Relaxed surfaces of AgBa2ScO4 (P4/mmm)

Miller indices refer to the conventional cell with roughly a = 4.2 Å, c = 8.5 Å. A slab's termination, or an adsorbate's site, needn't be the most stable one. Unless it was free, the lattice is the bulk crystal's, which may come from another functional.

A (110) slab (4 Ag, 8 Ba, 16 O and 4 Sc atoms), relaxed in r2SCAN:
32
Lattice="5.8287 0 0 0 8.4103 0 0 0 27.4574" pbc="T T F"
O 4.728 4.205 8.34
Ba 5.794 2.277 9.408
Sc 3.086 4.205 9.436
Ba 5.794 6.134 9.408
Ag 2.881 0 9.464
O 2.862 2.043 9.523
O 2.862 6.367 9.523
O 1.229 4.205 10.545
O 4.162 4.205 11.073
O 5.819 2.018 12.242
O 5.819 6.392 12.242
Ag 5.819 0 12.258
Ba 2.901 2.288 12.289
Sc 0.019 4.205 12.272
Ba 2.901 6.122 12.289
O 1.618 4.205 13.557
O 4.532 4.205 13.9
Ag 2.905 0 15.2
O 2.905 2.018 15.215
Ba 5.815 2.288 15.168
Sc 2.933 4.205 15.186
Ba 5.815 6.122 15.168
O 2.905 6.392 15.215
O 1.247 4.205 16.385
O 4.144 4.205 16.913
O 5.776 2.043 17.935
O 5.776 6.367 17.935
Ag 5.795 0 17.994
Ba 2.88 2.277 18.05
Sc 0.172 4.205 18.022
Ba 2.88 6.134 18.05
O 1.814 4.205 19.117

A (110) slab (4 Ag, 8 Ba, 16 O and 4 Sc atoms), relaxed in r2SCAN with the first 16 atoms held:
32
Lattice="5.8287 0 0 0 8.4103 0 0 0 26.0002" pbc="T T F"
Ag 2.914 0 10.814
O 2.914 2.014 10.814
Ba 0 2.349 10.814
Sc 2.914 4.205 10.814
Ba 0 6.061 10.814
O 2.914 6.396 10.814
O 1.457 4.205 12.272
O 4.372 4.205 12.272
Ag 0 0 13.729
O 0 2.014 13.729
Ba 2.914 2.349 13.729
Sc 0 4.205 13.729
Ba 2.914 6.061 13.729
O 0 6.396 13.729
O 1.457 4.205 15.186
O 4.372 4.205 15.186
Ag 0 0 7.795
O 0 2.142 7.758
O 0 6.268 7.758
Sc 0 4.205 7.941
Ba 2.914 2.155 8.116
Ba 2.914 6.255 8.116
O 1.511 4.205 9.171
O 4.318 4.205 9.171
O 2.914 1.996 16.337
O 2.914 6.414 16.337
Ag 2.914 0 16.378
Sc 2.914 4.205 16.724
Ba 0 2.377 16.837
Ba 0 6.033 16.837
O 1.321 4.205 17.931
O 4.508 4.205 17.931

A (110) slab (4 Ag, 8 Ba, 16 O and 4 Sc atoms), relaxed in r2SCAN with the first 16 atoms held:
32
Lattice="5.8287 0 0 0 8.4103 0 0 0 26.0002" pbc="T T F"
Ag 2.914 0 10.814
O 2.914 2.014 10.814
Ba 0 2.349 10.814
Sc 2.914 4.205 10.814
Ba 0 6.061 10.814
O 2.914 6.396 10.814
O 1.457 4.205 12.272
O 4.372 4.205 12.272
Ag 0 0 13.729
O 0 2.014 13.729
Ba 2.914 2.349 13.729
Sc 0 4.205 13.729
Ba 2.914 6.061 13.729
O 0 6.396 13.729
O 1.457 4.205 15.186
O 4.372 4.205 15.186
O 0 2.187 7.644
O 0 6.223 7.644
Ag 0 0 7.776
Sc 0 4.205 7.941
Ba 2.914 2.149 8.117
Ba 2.914 6.262 8.117
O 1.511 4.205 9.177
O 4.317 4.205 9.177
O 2.914 1.995 16.346
O 2.914 6.416 16.346
Ag 2.914 0 16.394
Sc 2.914 4.205 16.732
Ba 0 2.378 16.837
Ba 0 6.032 16.837
O 1.322 4.205 17.925
O 4.507 4.205 17.925

A (101) slab (6 Ag, 12 Ba, 24 O and 6 Sc atoms), relaxed in r2SCAN:
48
Lattice="4.1215 0 0 0 18.7317 0 0 0 26.903" pbc="T T F"
O 2.061 3.542 7.642
Sc 0 3.955 7.977
Ba 2.061 1.128 9.041
O 0 5.566 9.035
Ba 2.061 10.339 9.223
O 0 2.782 9.533
O 0 11.808 9.631
O 0 15.073 9.57
Ag 0 7.381 9.877
Ag 0 16.959 10.015
Ba 2.061 13.897 10.281
O 0 0.177 10.557
Ba 2.061 4.572 10.582
O 0 9.157 10.789
O 2.061 2.058 11.507
Sc 0 1.981 11.581
O 2.061 11.21 11.636
Sc 0 11.387 11.638
O 0 4.006 12.419
Ba 2.061 8.719 12.69
O 0 13.213 12.65
Ba 2.061 18.081 12.657
O 0 1.105 13.4
Ag 0 5.739 13.451
O 0 10.372 13.503
Ag 0 15.104 13.451
Ba 2.061 2.758 14.213
Ba 2.061 12.128 14.246
O 0 16.996 14.253
O 0 7.471 14.484
Sc 0 0.09 15.265
O 2.061 0.267 15.267
Sc 0 9.496 15.322
O 2.061 9.419 15.396
O 0 2.32 16.114
Ba 2.061 6.905 16.321
O 0 11.3 16.346
Ba 2.061 16.312 16.622
Ag 0 13.25 16.888
Ag 0 4.096 17.026
O 0 15.135 17.332
O 0 18.401 17.272
O 0 8.695 17.369
Ba 2.061 1.138 17.68
O 0 5.911 17.868
Ba 2.061 10.349 17.862
Sc 0 7.522 18.926
O 2.061 7.935 19.261

A (102) slab (8 Ag, 16 Ba, 32 O and 8 Sc atoms), relaxed in r2SCAN:
64
Lattice="8.243 0 0 0 11.7762 0 0 0 27.698" pbc="T T F"
O 0 0.964 8.315
O 0 7.053 8.667
O 4.121 6.853 8.888
Sc 0 2.606 9.239
O 2.117 3.043 9.157
O 6.126 3.043 9.157
Ba 1.97 5.739 9.253
Ba 6.273 5.739 9.253
Sc 4.121 3.016 9.626
Ba 1.967 11.735 9.564
Ba 6.276 11.735 9.564
Ag 0 8.708 9.721
Ag 4.121 8.585 9.822
O 4.121 1.399 10.64
O 4.121 10.298 10.903
O 0 10.396 10.864
O 0 1.61 10.952
O 0 4.543 11.032
O 4.121 4.37 11.065
Ba 1.968 2.875 12.21
Ba 6.275 2.875 12.21
Sc 4.121 0.081 12.317
Sc 0 0.084 12.379
O 2.056 0.138 12.355
O 6.187 0.138 12.355
Ag 4.121 5.943 12.366
Ag 0 5.991 12.442
Ba 2.057 9.08 12.591
Ba 6.186 9.08 12.591
O 4.121 1.72 13.791
O 4.121 7.425 13.75
O 4.121 10.463 13.84
O 0 1.703 13.948
O 0 7.408 13.907
O 0 10.441 13.858
Ba 2.064 0.048 15.107
Ba 6.179 0.048 15.107
Ag 4.121 3.137 15.256
Ag 0 3.185 15.332
O 2.065 8.99 15.343
Sc 4.121 9.044 15.319
O 6.178 8.99 15.343
Sc 0 9.047 15.381
Ba 2.154 6.253 15.488
Ba 6.089 6.253 15.488
O 0 4.758 16.633
O 4.121 4.585 16.666
O 4.121 7.518 16.746
O 4.121 10.508 16.834
O 0 10.606 16.795
O 0 7.729 17.058
Ag 0 0.543 17.876
Ag 4.121 0.42 17.977
Sc 0 6.111 18.072
Ba 2.154 9.169 18.134
Ba 6.089 9.169 18.134
Ba 2.151 3.389 18.445
Ba 6.092 3.389 18.445
O 2.005 6.085 18.541
O 6.238 6.085 18.541
Sc 4.121 6.522 18.459
O 0 2.275 18.81
O 4.121 2.075 19.031
O 4.121 8.164 19.383

A (210) slab (12 Ag, 24 Ba, 48 O and 12 Sc atoms), relaxed in r2SCAN:
96
Lattice="9.2159 0 0 0 16.8206 0 0 0 26.8591" pbc="T T F"
O 1.455 12.735 7.956
Ba 6.315 2.563 8.165
Ba 6.618 10.67 8.211
O 8.963 2.365 8.32
O 0.674 6.005 8.358
Ag 0.113 7.926 8.747
Ag 0.016 0.396 8.805
O 4.551 12.288 8.817
Sc 9.167 4.274 8.935
O 4.421 4.041 8.959
Sc 9.199 13.365 8.965
O 8.884 9.831 9.151
Ba 2.362 10.902 9.338
Ba 3.014 14.349 9.415
O 0.295 15.303 9.357
O 7.413 12.605 9.512
O 7.374 4.328 9.745
Ba 2.854 6.06 9.788
Ba 2.893 2.282 10.035
O 5.646 1.943 10.549
O 1.057 4.102 10.54
Sc 5.54 12.644 10.506
Ag 5.573 16.749 10.624
Sc 5.493 4.413 10.702
O 5.773 10.396 10.669
O 0.832 12.713 10.669
Ag 5.531 8.41 10.769
O 5.441 14.761 10.754
O 5.375 6.424 10.965
Ba 8.347 10.746 11.508
O 3.687 12.625 11.538
Ba 8.225 2.366 11.664
O 3.708 4.125 11.693
Ba 8.246 14.583 11.741
Ba 8.209 6.142 11.76
O 1.82 6.381 12.376
Ag 1.853 8.409 12.434
Sc 1.864 12.647 12.447
O 6.525 12.607 12.443
O 1.84 1.995 12.498
O 6.456 4.195 12.518
O 1.83 10.433 12.53
Ag 1.844 16.794 12.529
Sc 1.848 4.272 12.561
O 1.827 14.793 12.649
Ba 4.621 10.753 13.234
O 9.176 4.207 13.34
Ba 4.573 14.45 13.329
Ba 4.643 2.371 13.53
O 0.04 12.613 13.519
Ba 4.595 6.068 13.625
O 7.389 2.027 14.21
Ag 7.372 0.027 14.33
O 7.386 6.388 14.329
Sc 7.368 12.548 14.298
O 2.76 12.625 14.341
O 2.691 4.214 14.416
Sc 7.352 4.174 14.412
Ag 7.363 8.411 14.425
O 7.376 14.826 14.361
O 7.396 10.44 14.483
Ba 0.97 2.237 15.119
Ba 1.007 10.679 15.099
O 5.508 12.695 15.166
Ba 0.991 14.454 15.195
O 5.529 4.196 15.321
Ba 0.868 6.074 15.351
O 3.841 10.397 15.894
O 3.775 2.06 16.105
Ag 3.685 8.411 16.09
Ag 3.643 0.071 16.236
O 8.384 4.107 16.19
O 3.443 6.425 16.19
Sc 3.723 12.407 16.157
O 8.159 12.719 16.319
O 3.57 14.877 16.31
Sc 3.676 4.177 16.353
Ba 6.323 14.539 16.824
Ba 6.362 10.761 17.071
O 1.842 12.492 17.114
O 1.803 4.216 17.347
Ba 6.202 2.472 17.445
O 8.921 1.517 17.502
Ba 6.854 5.918 17.521
O 0.332 6.99 17.708
Sc 0.017 3.455 17.894
Sc 0.049 12.547 17.924
O 4.795 12.78 17.9
O 4.665 4.533 18.042
Ag 9.102 8.895 18.112
Ag 9.2 16.425 18.054
O 8.542 10.815 18.501
O 0.253 14.455 18.539
Ba 2.597 6.15 18.648
Ba 2.901 14.258 18.694
O 7.761 4.085 18.903
